Relaxed crystal structures

Ti2VCo3 (P63/mmc), relaxed in PBEsol:
{"group": "P6_3/mmc", "cell": {"a": 4.802, "c": 7.395}, "sites": [["Ti", "4f", "1/3", "2/3", 0.0607], ["V", "2a", 0, 0, 0], ["Co", "6h", 0.8274, 0.6548, 0.25]]}

TiVCo2 (P3m1), relaxed in PBEsol:
{"group": "P3m1", "cell": {"a": 4.779, "c": 7.356}, "sites": [["V", "1b", "1/3", "2/3", 0.061], ["Ti", "1b", "1/3", "2/3", 0.4242], ["Ti", "1c", "2/3", "1/3", 0.5634], ["Ti", "1c", "2/3", "1/3", 0.9437], ["V", "1a", 0, 0, -0.0002], ["V", "1a", 0, 0, 0.503], ["Co", "3d", 0.8275, 0.1725, 0.2505], ["Co", "3d", 0.1739, 0.8261, 0.7507]]}
